Relaxed structures from a DFT study of Ca on Ru's site at the coherent twin boundary on (10-12) in Ru (P63/mmc)

They can include metastable forms and reference structures, such as a clean host or a free molecule. Learned potentials proposed many of the starting structures, and made any amorphous part.

A guest at one site (CaRu263), relaxed in r2SCAN:
264
Lattice="8.1128 -6.3332 0 8.1128 6.3332 0 0 0 34.8499" pbc="T T T"
Ru 2.704 -0.4 0.449
Ru 8.113 5.933 0.449
Ru 5.409 -0.398 0.452
Ru 8.115 -0.397 0.453
Ru 10.815 -0.397 0.453
Ru 13.521 -0.398 0.452
Ru 5.409 -4.147 0.968
Ru 8.114 -4.15 0.967
Ru 10.816 -4.15 0.967
Ru 5.408 2.186 0.968
Ru 8.112 2.184 0.97
Ru 10.818 2.184 0.97
Ru 4.054 -2.141 2.009
Ru 6.76 -2.14 2.004
Ru 9.465 -2.133 2.018
Ru 12.17 -2.14 2.004
Ru 6.763 4.192 2.009
Ru 9.465 4.191 2.006
Ru 4.055 0.451 2.546
Ru 6.761 0.459 2.547
Ru 12.169 0.459 2.547
Ru 14.875 0.451 2.546
Ru 1.352 0.462 2.555
Ru 9.465 0.456 2.559
Ru 5.408 -3.86 3.596
Ru 8.116 -3.859 3.605
Ru 10.814 -3.859 3.605
Ru 5.409 2.473 3.596
Ru 8.112 2.471 3.603
Ru 10.818 2.471 3.603
Ru 2.705 -1.269 4.094
Ru 5.407 -1.267 4.094
Ru 8.113 -1.274 4.092
Ru 10.817 -1.274 4.092
Ru 13.523 -1.267 4.094
Ru 8.112 5.064 4.094
Ru 1.352 0.719 5.177
Ru 4.053 0.72 5.181
Ru 6.763 0.721 5.179
Ru 9.465 0.694 5.232
Ru 12.167 0.721 5.179
Ru 14.877 0.72 5.181
Ru 4.059 -3.035 5.704
Ru 6.759 -3.045 5.69
Ru 9.465 -3.022 5.737
Ru 12.171 -3.045 5.69
Ru 6.758 3.299 5.704
Ru 9.465 3.294 5.708
Ru 8.059 -1.059 6.645
Ru 10.871 -1.059 6.645
Ru 2.702 -1.035 6.683
Ru 5.397 -1.044 6.67
Ru 13.533 -1.044 6.67
Ru 8.116 5.299 6.683
Ru 8.115 -4.666 7.314
Ru 2.702 1.667 7.314
Ru 5.399 1.715 7.329
Ru 13.531 1.715 7.329
Ru 8.06 1.763 7.3
Ru 10.87 1.763 7.3
Ru 9.465 -2.879 8.64
Ru 4.08 -2.718 8.64
Ru 6.802 -2.721 8.64
Ru 12.128 -2.721 8.64
Ru 1.352 -0.176 8.64
Ru 4.066 -0.152 8.64
Ru 14.864 -0.152 8.64
Ru 6.651 -0.142 8.64
Ca 9.465 -0.123 8.64
Ru 12.279 -0.142 8.64
Ru 6.737 3.615 8.64
Ru 9.465 3.571 8.64
Ru 8.115 -4.666 9.965
Ru 2.702 1.667 9.965
Ru 5.399 1.715 9.95
Ru 13.531 1.715 9.95
Ru 8.06 1.763 9.979
Ru 10.87 1.763 9.979
Ru 8.059 -1.059 10.634
Ru 10.871 -1.059 10.634
Ru 2.702 -1.035 10.596
Ru 5.397 -1.044 10.609
Ru 13.533 -1.044 10.609
Ru 8.116 5.299 10.596
Ru 9.465 -3.022 11.542
Ru 4.059 -3.035 11.575
Ru 6.759 -3.045 11.589
Ru 12.171 -3.045 11.589
Ru 6.758 3.299 11.575
Ru 9.465 3.294 11.571
Ru 9.465 0.694 12.047
Ru 1.352 0.719 12.103
Ru 4.053 0.72 12.098
Ru 6.763 0.721 12.1
Ru 12.167 0.721 12.1
Ru 14.877 0.72 12.098
Ru 2.705 -1.269 13.185
Ru 5.407 -1.267 13.185
Ru 8.113 -1.274 13.188
Ru 10.817 -1.274 13.188
Ru 13.523 -1.267 13.185
Ru 8.112 5.064 13.185
Ru 5.408 -3.86 13.684
Ru 8.116 -3.859 13.674
Ru 10.814 -3.859 13.674
Ru 5.409 2.473 13.684
Ru 8.112 2.471 13.676
Ru 10.818 2.471 13.676
Ru 1.352 0.462 14.724
Ru 4.055 0.451 14.733
Ru 6.761 0.459 14.732
Ru 9.465 0.456 14.721
Ru 12.169 0.459 14.732
Ru 14.875 0.451 14.733
Ru 4.054 -2.141 15.27
Ru 6.76 -2.14 15.275
Ru 9.465 -2.133 15.261
Ru 12.17 -2.14 15.275
Ru 6.763 4.192 15.27
Ru 9.465 4.191 15.274
Ru 5.409 -4.147 16.311
Ru 8.114 -4.15 16.312
Ru 10.816 -4.15 16.312
Ru 5.408 2.186 16.311
Ru 8.112 2.184 16.309
Ru 10.818 2.184 16.309
Ru 2.704 -0.4 16.83
Ru 5.409 -0.398 16.827
Ru 8.115 -0.397 16.826
Ru 10.815 -0.397 16.826
Ru 13.521 -0.398 16.827
Ru 8.113 5.933 16.83
Ru 4.056 -2.419 17.894
Ru 6.761 -2.416 17.892
Ru 9.465 -2.419 17.889
Ru 12.168 -2.416 17.892
Ru 6.761 3.914 17.894
Ru 9.465 3.919 17.89
Ru 6.761 -5.002 18.413
Ru 9.465 -5.003 18.412
Ru 4.056 1.331 18.413
Ru 6.761 1.332 18.411
Ru 9.465 1.332 18.413
Ru 12.169 1.332 18.411
Ru 2.704 -0.678 19.45
Ru 5.409 -0.677 19.449
Ru 8.113 -0.677 19.449
Ru 10.817 -0.677 19.449
Ru 13.521 -0.677 19.449
Ru 8.113 5.655 19.45
Ru 5.409 -3.271 19.989
Ru 8.113 -3.271 19.989
Ru 10.817 -3.271 19.989
Ru 5.409 3.062 19.989
Ru 8.113 3.063 19.989
Ru 10.816 3.063 19.989
Ru 1.352 1.043 21.047
Ru 4.057 1.045 21.045
Ru 6.761 1.044 21.045
Ru 9.465 1.044 21.046
Ru 12.169 1.044 21.045
Ru 14.873 1.045 21.045
Ru 4.056 -1.545 21.54
Ru 6.761 -1.544 21.539
Ru 9.465 -1.545 21.539
Ru 12.169 -1.544 21.539
Ru 6.761 4.788 21.54
Ru 9.465 4.789 21.538
Ru 5.409 -3.535 22.618
Ru 8.113 -3.535 22.617
Ru 10.817 -3.535 22.617
Ru 5.408 2.799 22.618
Ru 8.113 2.798 22.618
Ru 10.817 2.798 22.618
Ru 8.112 -6.116 23.149
Ru 2.705 0.217 23.149
Ru 5.408 0.217 23.148
Ru 8.112 0.217 23.149
Ru 10.817 0.217 23.149
Ru 13.522 0.217 23.148
Ru 4.057 -1.779 24.116
Ru 6.761 -1.78 24.117
Ru 9.465 -1.779 24.116
Ru 12.169 -1.78 24.117
Ru 6.761 4.554 24.116
Ru 9.465 4.553 24.117
Ru 6.761 -4.509 24.756
Ru 9.465 -4.51 24.756
Ru 4.056 1.824 24.756
Ru 6.761 1.822 24.757
Ru 9.465 1.825 24.755
Ru 12.169 1.822 24.757
Ru 5.408 -2.658 26.065
Ru 8.113 -2.658 26.065
Ru 10.816 -2.658 26.065
Ru 2.704 -0.069 26.065
Ru 5.408 -0.07 26.065
Ru 8.113 -0.069 26.065
Ru 10.817 -0.069 26.065
Ru 13.522 -0.07 26.065
Ru 5.409 3.675 26.065
Ru 8.112 3.675 26.065
Ru 10.818 3.675 26.065
Ru 8.113 6.264 26.065
Ru 6.761 -4.509 27.373
Ru 9.465 -4.51 27.373
Ru 4.056 1.824 27.373
Ru 6.761 1.822 27.372
Ru 9.465 1.825 27.374
Ru 12.169 1.822 27.372
Ru 4.057 -1.779 28.013
Ru 6.761 -1.78 28.013
Ru 9.465 -1.779 28.014
Ru 12.169 -1.78 28.013
Ru 6.761 4.554 28.013
Ru 9.465 4.553 28.012
Ru 8.112 -6.116 28.98
Ru 2.705 0.217 28.98
Ru 5.408 0.217 28.981
Ru 8.112 0.217 28.98
Ru 10.817 0.217 28.98
Ru 13.522 0.217 28.981
Ru 5.409 -3.535 29.511
Ru 8.113 -3.535 29.512
Ru 10.817 -3.535 29.512
Ru 5.408 2.799 29.511
Ru 8.113 2.798 29.512
Ru 10.817 2.798 29.512
Ru 4.056 -1.545 30.589
Ru 6.761 -1.544 30.59
Ru 9.465 -1.545 30.591
Ru 12.169 -1.544 30.59
Ru 6.761 4.788 30.589
Ru 9.465 4.789 30.591
Ru 1.352 1.043 31.082
Ru 4.057 1.045 31.084
Ru 6.761 1.044 31.084
Ru 9.465 1.044 31.083
Ru 12.169 1.044 31.084
Ru 14.873 1.045 31.084
Ru 5.409 -3.271 32.14
Ru 8.113 -3.271 32.14
Ru 10.817 -3.271 32.14
Ru 5.409 3.062 32.14
Ru 8.113 3.063 32.141
Ru 10.816 3.063 32.141
Ru 2.704 -0.678 32.679
Ru 5.409 -0.677 32.68
Ru 8.113 -0.677 32.68
Ru 10.817 -0.677 32.68
Ru 13.521 -0.677 32.68
Ru 8.113 5.655 32.679
Ru 6.761 -5.002 33.717
Ru 9.465 -5.003 33.717
Ru 4.056 1.331 33.717
Ru 6.761 1.332 33.718
Ru 9.465 1.332 33.716
Ru 12.169 1.332 33.718
Ru 4.056 -2.419 34.235
Ru 6.761 -2.416 34.237
Ru 9.465 -2.419 34.24
Ru 12.168 -2.416 34.237
Ru 6.761 3.914 34.235
Ru 9.465 3.919 34.239

A guest at one site (CaRu263), relaxed in r2SCAN:
264
Lattice="8.1128 -6.3332 0 8.1128 6.3332 0 0 0 34.8499" pbc="T T T"
Ru 2.705 -0.402 0.441
Ru 5.408 -0.396 0.446
Ru 8.111 -0.395 0.448
Ru 10.819 -0.395 0.448
Ru 13.522 -0.396 0.446
Ru 8.112 5.931 0.441
Ru 5.41 -4.144 0.966
Ru 8.113 -4.148 0.958
Ru 10.817 -4.148 0.958
Ru 5.407 2.189 0.966
Ru 8.113 2.185 0.961
Ru 10.817 2.185 0.961
Ru 4.056 -2.139 2
Ru 6.76 -2.135 1.998
Ru 9.465 -2.141 1.999
Ru 12.17 -2.135 1.998
Ru 6.761 4.194 2
Ru 9.465 4.201 2.007
Ru 1.352 0.458 2.541
Ru 4.059 0.457 2.546
Ru 6.758 0.458 2.54
Ru 9.465 0.459 2.543
Ru 12.172 0.458 2.54
Ru 14.871 0.457 2.546
Ru 5.409 -3.86 3.601
Ru 8.104 -3.863 3.581
Ru 10.825 -3.863 3.581
Ru 5.408 2.474 3.601
Ru 8.111 2.476 3.594
Ru 10.819 2.476 3.594
Ru 2.708 -1.271 4.093
Ru 5.414 -1.272 4.096
Ru 8.111 -1.269 4.084
Ru 10.819 -1.269 4.084
Ru 13.516 -1.272 4.096
Ru 8.109 5.062 4.093
Ru 1.352 0.732 5.167
Ru 4.07 0.719 5.152
Ru 6.765 0.724 5.171
Ru 9.465 0.726 5.169
Ru 12.165 0.724 5.171
Ru 14.86 0.719 5.152
Ru 9.465 -3.034 5.642
Ru 4.061 -3.033 5.705
Ru 6.778 -3.03 5.722
Ru 12.152 -3.03 5.722
Ru 6.756 3.3 5.705
Ru 9.465 3.312 5.703
Ru 2.702 -1.046 6.682
Ru 5.422 -1.041 6.681
Ru 8.104 -0.985 6.654
Ru 10.826 -0.985 6.654
Ru 13.508 -1.041 6.681
Ru 8.115 5.287 6.682
Ru 8.06 -4.767 7.208
Ru 2.757 1.566 7.208
Ru 5.403 1.69 7.322
Ru 8.119 1.722 7.322
Ru 10.811 1.722 7.322
Ru 13.527 1.69 7.322
Ru 4.059 -2.763 8.64
Ca 9.465 -2.785 8.64
Ru 6.674 -2.719 8.64
Ru 12.256 -2.719 8.64
Ru 4.058 -0.181 8.64
Ru 14.872 -0.181 8.64
Ru 1.352 -0.142 8.64
Ru 6.78 -0.145 8.64
Ru 9.465 -0.103 8.64
Ru 12.15 -0.145 8.64
Ru 6.758 3.57 8.64
Ru 9.465 3.597 8.64
Ru 5.403 1.69 9.957
Ru 8.119 1.722 9.957
Ru 10.811 1.722 9.957
Ru 13.527 1.69 9.957
Ru 8.06 -4.767 10.071
Ru 2.757 1.566 10.071
Ru 2.702 -1.046 10.597
Ru 5.422 -1.041 10.598
Ru 8.104 -0.985 10.625
Ru 10.826 -0.985 10.625
Ru 13.508 -1.041 10.598
Ru 8.115 5.287 10.597
Ru 4.061 -3.033 11.574
Ru 6.778 -3.03 11.558
Ru 9.465 -3.034 11.638
Ru 12.152 -3.03 11.558
Ru 6.756 3.3 11.574
Ru 9.465 3.312 11.576
Ru 1.352 0.732 12.112
Ru 4.07 0.719 12.127
Ru 6.765 0.724 12.108
Ru 9.465 0.726 12.11
Ru 12.165 0.724 12.108
Ru 14.86 0.719 12.127
Ru 2.708 -1.271 13.187
Ru 5.414 -1.272 13.184
Ru 8.111 -1.269 13.195
Ru 10.819 -1.269 13.195
Ru 13.516 -1.272 13.184
Ru 8.109 5.062 13.187
Ru 5.409 -3.86 13.678
Ru 8.104 -3.863 13.698
Ru 10.825 -3.863 13.698
Ru 5.408 2.474 13.678
Ru 8.111 2.476 13.685
Ru 10.819 2.476 13.685
Ru 1.352 0.458 14.739
Ru 4.059 0.457 14.733
Ru 6.758 0.458 14.739
Ru 9.465 0.459 14.736
Ru 12.172 0.458 14.739
Ru 14.871 0.457 14.733
Ru 4.056 -2.139 15.279
Ru 6.76 -2.135 15.282
Ru 9.465 -2.141 15.28
Ru 12.17 -2.135 15.282
Ru 6.761 4.194 15.279
Ru 9.465 4.201 15.272
Ru 5.41 -4.144 16.313
Ru 8.113 -4.148 16.321
Ru 10.817 -4.148 16.321
Ru 5.407 2.189 16.313
Ru 8.113 2.185 16.318
Ru 10.817 2.185 16.318
Ru 2.705 -0.402 16.838
Ru 5.408 -0.396 16.833
Ru 8.111 -0.395 16.831
Ru 10.819 -0.395 16.831
Ru 13.522 -0.396 16.833
Ru 8.112 5.931 16.838
Ru 4.057 -2.415 17.897
Ru 6.76 -2.417 17.902
Ru 9.465 -2.416 17.899
Ru 12.169 -2.417 17.902
Ru 6.76 3.918 17.897
Ru 9.465 3.917 17.898
Ru 6.76 -5 18.418
Ru 9.465 -5.004 18.42
Ru 4.057 1.333 18.418
Ru 6.761 1.333 18.417
Ru 9.465 1.337 18.413
Ru 12.169 1.333 18.417
Ru 2.705 -0.676 19.456
Ru 5.408 -0.676 19.455
Ru 8.113 -0.676 19.455
Ru 10.817 -0.676 19.455
Ru 13.521 -0.676 19.455
Ru 8.112 5.657 19.456
Ru 5.409 -3.27 19.994
Ru 8.113 -3.27 19.994
Ru 10.817 -3.27 19.994
Ru 5.408 3.063 19.994
Ru 8.112 3.063 19.993
Ru 10.818 3.063 19.993
Ru 1.352 1.046 21.05
Ru 6.761 1.046 21.048
Ru 9.465 1.045 21.049
Ru 12.169 1.046 21.048
Ru 4.057 1.044 21.05
Ru 14.873 1.044 21.05
Ru 4.057 -1.544 21.543
Ru 6.761 -1.545 21.544
Ru 9.465 -1.544 21.543
Ru 12.169 -1.545 21.544
Ru 6.76 4.789 21.543
Ru 9.465 4.789 21.543
Ru 5.408 -3.534 22.621
Ru 8.113 -3.534 22.62
Ru 10.817 -3.534 22.62
Ru 5.409 2.799 22.621
Ru 8.112 2.799 22.62
Ru 10.817 2.799 22.62
Ru 8.113 -6.115 23.152
Ru 2.704 0.218 23.152
Ru 5.408 0.218 23.152
Ru 8.113 0.217 23.152
Ru 10.817 0.217 23.152
Ru 13.522 0.218 23.152
Ru 4.056 -1.779 24.119
Ru 6.761 -1.777 24.118
Ru 9.465 -1.778 24.119
Ru 12.169 -1.777 24.118
Ru 6.761 4.554 24.119
Ru 9.465 4.555 24.118
Ru 6.761 -4.51 24.757
Ru 9.465 -4.508 24.756
Ru 4.056 1.823 24.757
Ru 6.761 1.825 24.756
Ru 9.465 1.824 24.757
Ru 12.169 1.825 24.756
Ru 5.41 -2.658 26.065
Ru 8.112 -2.658 26.065
Ru 10.818 -2.658 26.065
Ru 2.704 -0.069 26.065
Ru 5.409 -0.069 26.065
Ru 8.113 -0.069 26.065
Ru 10.817 -0.069 26.065
Ru 13.521 -0.069 26.065
Ru 5.408 3.675 26.065
Ru 8.114 3.675 26.065
Ru 10.816 3.675 26.065
Ru 8.113 6.264 26.065
Ru 6.761 -4.51 27.372
Ru 9.465 -4.508 27.373
Ru 4.056 1.823 27.372
Ru 6.761 1.825 27.373
Ru 9.465 1.824 27.372
Ru 12.169 1.825 27.373
Ru 4.056 -1.779 28.011
Ru 6.761 -1.777 28.011
Ru 9.465 -1.778 28.01
Ru 12.169 -1.777 28.011
Ru 6.761 4.554 28.011
Ru 9.465 4.555 28.011
Ru 8.113 -6.115 28.977
Ru 2.704 0.218 28.977
Ru 5.408 0.218 28.978
Ru 8.113 0.217 28.978
Ru 10.817 0.217 28.978
Ru 13.522 0.218 28.978
Ru 5.408 -3.534 29.508
Ru 8.113 -3.534 29.509
Ru 10.817 -3.534 29.509
Ru 5.409 2.799 29.508
Ru 8.112 2.799 29.509
Ru 10.817 2.799 29.509
Ru 4.057 -1.544 30.586
Ru 6.761 -1.545 30.585
Ru 9.465 -1.544 30.586
Ru 12.169 -1.545 30.585
Ru 6.76 4.789 30.586
Ru 9.465 4.789 30.586
Ru 1.352 1.046 31.08
Ru 4.057 1.044 31.079
Ru 6.761 1.046 31.081
Ru 9.465 1.045 31.08
Ru 12.169 1.046 31.081
Ru 14.873 1.044 31.079
Ru 5.409 -3.27 32.135
Ru 8.113 -3.27 32.135
Ru 10.817 -3.27 32.135
Ru 5.408 3.063 32.135
Ru 8.112 3.063 32.136
Ru 10.818 3.063 32.136
Ru 2.705 -0.676 32.674
Ru 5.408 -0.676 32.675
Ru 8.113 -0.676 32.674
Ru 10.817 -0.676 32.674
Ru 13.521 -0.676 32.675
Ru 8.112 5.657 32.674
Ru 6.76 -5 33.711
Ru 9.465 -5.004 33.71
Ru 4.057 1.333 33.711
Ru 6.761 1.333 33.712
Ru 9.465 1.337 33.716
Ru 12.169 1.333 33.712
Ru 4.057 -2.415 34.232
Ru 6.76 -2.417 34.228
Ru 9.465 -2.416 34.23
Ru 12.169 -2.417 34.228
Ru 6.76 3.918 34.232
Ru 9.465 3.917 34.231

A guest at one site (CaRu263), relaxed in r2SCAN:
264
Lattice="8.1128 -6.3332 0 8.1128 6.3332 0 0 0 34.8499" pbc="T T T"
Ru 2.706 -0.413 0.438
Ru 5.409 -0.412 0.447
Ru 8.113 -0.41 0.448
Ru 10.817 -0.412 0.447
Ru 13.519 -0.413 0.438
Ru 8.113 5.924 0.446
Ru 5.409 -4.158 0.951
Ru 8.113 -4.158 0.96
Ru 10.817 -4.158 0.951
Ru 5.41 2.168 0.962
Ru 8.113 2.177 0.972
Ru 10.815 2.168 0.962
Ru 4.056 -2.154 1.989
Ru 6.761 -2.152 2
Ru 9.465 -2.152 2
Ru 12.17 -2.154 1.989
Ru 6.763 4.181 1.999
Ru 9.463 4.181 1.999
Ru 1.352 0.438 2.527
Ru 4.064 0.441 2.544
Ru 6.758 0.442 2.541
Ru 9.468 0.442 2.541
Ru 12.162 0.441 2.544
Ru 14.874 0.438 2.527
Ru 5.391 -3.886 3.564
Ru 8.113 -3.885 3.589
Ru 10.835 -3.886 3.564
Ru 5.416 2.461 3.606
Ru 8.113 2.454 3.6
Ru 10.81 2.461 3.606
Ru 2.709 -1.293 4.081
Ru 5.406 -1.289 4.105
Ru 8.113 -1.286 4.107
Ru 10.82 -1.289 4.105
Ru 13.517 -1.293 4.081
Ru 8.113 5.049 4.114
Ru 1.38 0.672 5.126
Ru 14.846 0.672 5.126
Ru 4.062 0.702 5.175
Ru 6.767 0.7 5.19
Ru 9.459 0.7 5.19
Ru 12.163 0.702 5.175
Ru 6.693 -3.009 5.599
Ru 9.533 -3.009 5.599
Ru 4.057 -3.038 5.698
Ru 12.168 -3.038 5.698
Ru 6.767 3.282 5.694
Ru 9.459 3.282 5.694
Ru 8.113 -1.107 6.701
Ru 2.698 -1.03 6.67
Ru 5.416 -1.044 6.705
Ru 10.809 -1.044 6.705
Ru 13.528 -1.03 6.67
Ru 8.113 5.25 6.694
Ca 8.113 -4.485 7.336
Ru 2.799 1.698 7.329
Ru 5.4 1.702 7.332
Ru 8.113 1.72 7.344
Ru 10.826 1.702 7.332
Ru 13.427 1.698 7.329
Ru 1.398 -0.168 8.65
Ru 4.039 -0.166 8.645
Ru 12.187 -0.166 8.645
Ru 14.828 -0.168 8.65
Ru 6.788 -0.115 8.636
Ru 9.437 -0.115 8.636
Ru 4.04 -2.758 8.651
Ru 12.186 -2.758 8.651
Ru 6.766 3.574 8.662
Ru 9.46 3.574 8.662
Ru 6.695 -2.628 8.855
Ru 9.531 -2.628 8.855
Ru 2.7 1.693 9.957
Ru 5.405 1.694 9.972
Ru 8.113 1.712 9.966
Ru 10.821 1.694 9.972
Ru 13.526 1.693 9.957
Ru 8.113 -4.712 10.088
Ru 2.706 -1.02 10.615
Ru 5.427 -1 10.604
Ru 8.113 -1.023 10.602
Ru 10.799 -1 10.604
Ru 13.52 -1.02 10.615
Ru 8.113 5.329 10.585
Ru 4.061 -3.016 11.572
Ru 6.753 -3.014 11.578
Ru 9.473 -3.014 11.578
Ru 12.165 -3.016 11.572
Ru 6.761 3.321 11.566
Ru 9.464 3.321 11.566
Ru 1.364 0.725 12.132
Ru 4.052 0.74 12.107
Ru 6.756 0.745 12.117
Ru 9.469 0.745 12.117
Ru 12.174 0.74 12.107
Ru 14.862 0.725 12.132
Ru 2.708 -1.256 13.182
Ru 5.407 -1.253 13.182
Ru 8.113 -1.256 13.179
Ru 10.819 -1.253 13.182
Ru 13.518 -1.256 13.182
Ru 8.113 5.069 13.186
Ru 5.407 -3.841 13.684
Ru 8.113 -3.848 13.686
Ru 10.819 -3.841 13.684
Ru 5.41 2.484 13.677
Ru 8.113 2.495 13.671
Ru 10.815 2.484 13.677
Ru 1.353 0.466 14.743
Ru 4.057 0.464 14.738
Ru 6.762 0.467 14.736
Ru 9.464 0.467 14.736
Ru 12.169 0.464 14.738
Ru 14.873 0.466 14.743
Ru 4.057 -2.126 15.276
Ru 6.76 -2.129 15.274
Ru 9.466 -2.129 15.274
Ru 12.169 -2.126 15.276
Ru 6.761 4.204 15.278
Ru 9.465 4.204 15.278
Ru 5.409 -4.136 16.314
Ru 8.113 -4.137 16.313
Ru 10.817 -4.136 16.314
Ru 5.408 2.2 16.309
Ru 8.113 2.194 16.315
Ru 10.817 2.2 16.309
Ru 2.705 -0.387 16.831
Ru 5.409 -0.387 16.83
Ru 8.113 -0.383 16.827
Ru 10.817 -0.387 16.83
Ru 13.521 -0.387 16.831
Ru 8.113 5.942 16.834
Ru 4.056 -2.41 17.897
Ru 6.761 -2.409 17.894
Ru 9.465 -2.409 17.894
Ru 12.17 -2.41 17.897
Ru 6.76 3.925 17.895
Ru 9.466 3.925 17.895
Ru 6.761 -4.995 18.415
Ru 9.465 -4.995 18.415
Ru 4.057 1.338 18.415
Ru 6.76 1.338 18.414
Ru 9.465 1.338 18.414
Ru 12.168 1.338 18.415
Ru 5.409 -0.67 19.449
Ru 10.817 -0.67 19.449
Ru 2.704 -0.671 19.452
Ru 8.113 -0.671 19.452
Ru 13.522 -0.671 19.452
Ru 8.113 5.664 19.451
Ru 5.409 -3.265 19.991
Ru 8.113 -3.263 19.989
Ru 10.817 -3.265 19.991
Ru 5.408 3.07 19.989
Ru 8.113 3.069 19.99
Ru 10.818 3.07 19.989
Ru 1.352 1.05 21.046
Ru 4.057 1.05 21.046
Ru 6.76 1.05 21.046
Ru 9.465 1.05 21.046
Ru 12.169 1.05 21.046
Ru 14.874 1.05 21.046
Ru 4.057 -1.54 21.54
Ru 6.761 -1.541 21.539
Ru 9.465 -1.541 21.539
Ru 12.169 -1.54 21.54
Ru 6.761 4.792 21.54
Ru 9.465 4.792 21.54
Ru 5.409 -3.53 22.617
Ru 8.113 -3.531 22.618
Ru 10.817 -3.53 22.617
Ru 5.408 2.802 22.617
Ru 8.113 2.802 22.616
Ru 10.817 2.802 22.617
Ru 8.113 -6.113 23.146
Ru 2.704 0.22 23.148
Ru 5.409 0.221 23.145
Ru 8.113 0.22 23.148
Ru 10.817 0.221 23.145
Ru 13.522 0.22 23.148
Ru 4.056 -1.776 24.116
Ru 6.761 -1.777 24.115
Ru 9.465 -1.777 24.115
Ru 12.169 -1.776 24.116
Ru 6.761 4.557 24.116
Ru 9.465 4.557 24.116
Ru 6.761 -4.511 24.754
Ru 9.465 -4.511 24.754
Ru 4.056 1.822 24.755
Ru 6.761 1.822 24.754
Ru 9.465 1.822 24.754
Ru 12.169 1.822 24.755
Ru 5.409 -2.661 26.06
Ru 8.113 -2.661 26.06
Ru 10.817 -2.661 26.06
Ru 2.704 -0.072 26.06
Ru 5.408 -0.072 26.064
Ru 8.113 -0.071 26.06
Ru 10.817 -0.072 26.064
Ru 13.521 -0.072 26.06
Ru 5.409 3.672 26.06
Ru 8.113 3.672 26.06
Ru 10.817 3.672 26.06
Ru 8.113 6.261 26.064
Ru 6.76 -4.512 27.37
Ru 9.465 -4.512 27.37
Ru 4.056 1.819 27.37
Ru 6.761 1.82 27.37
Ru 9.465 1.82 27.37
Ru 12.169 1.819 27.37
Ru 4.056 -1.786 28.008
Ru 6.761 -1.787 28.008
Ru 9.465 -1.787 28.008
Ru 12.169 -1.786 28.008
Ru 6.761 4.547 28.008
Ru 9.465 4.547 28.008
Ru 8.113 -6.124 28.973
Ru 2.704 0.21 28.974
Ru 5.409 0.209 28.972
Ru 8.113 0.21 28.976
Ru 10.817 0.209 28.972
Ru 13.521 0.21 28.974
Ru 5.409 -3.543 29.506
Ru 8.113 -3.542 29.506
Ru 10.817 -3.543 29.506
Ru 5.408 2.791 29.507
Ru 8.113 2.79 29.505
Ru 10.817 2.791 29.507
Ru 4.057 -1.554 30.583
Ru 6.761 -1.554 30.584
Ru 9.464 -1.554 30.584
Ru 12.169 -1.554 30.583
Ru 6.761 4.779 30.583
Ru 9.465 4.779 30.583
Ru 1.353 1.034 31.076
Ru 4.057 1.035 31.077
Ru 6.76 1.034 31.077
Ru 9.465 1.034 31.077
Ru 12.169 1.035 31.077
Ru 14.873 1.034 31.076
Ru 5.409 -3.28 32.134
Ru 8.113 -3.28 32.132
Ru 10.817 -3.28 32.134
Ru 5.409 3.053 32.132
Ru 8.113 3.052 32.135
Ru 10.817 3.053 32.132
Ru 2.703 -0.687 32.671
Ru 5.41 -0.689 32.673
Ru 8.113 -0.682 32.676
Ru 10.816 -0.689 32.673
Ru 13.523 -0.687 32.671
Ru 8.113 5.645 32.672
Ru 6.762 -5.015 33.706
Ru 9.464 -5.015 33.706
Ru 4.058 1.319 33.708
Ru 6.761 1.319 33.709
Ru 9.464 1.319 33.709
Ru 12.168 1.319 33.708
Ru 4.055 -2.431 34.225
Ru 6.76 -2.43 34.229
Ru 9.465 -2.43 34.229
Ru 12.17 -2.431 34.225
Ru 6.761 3.901 34.227
Ru 9.464 3.901 34.227
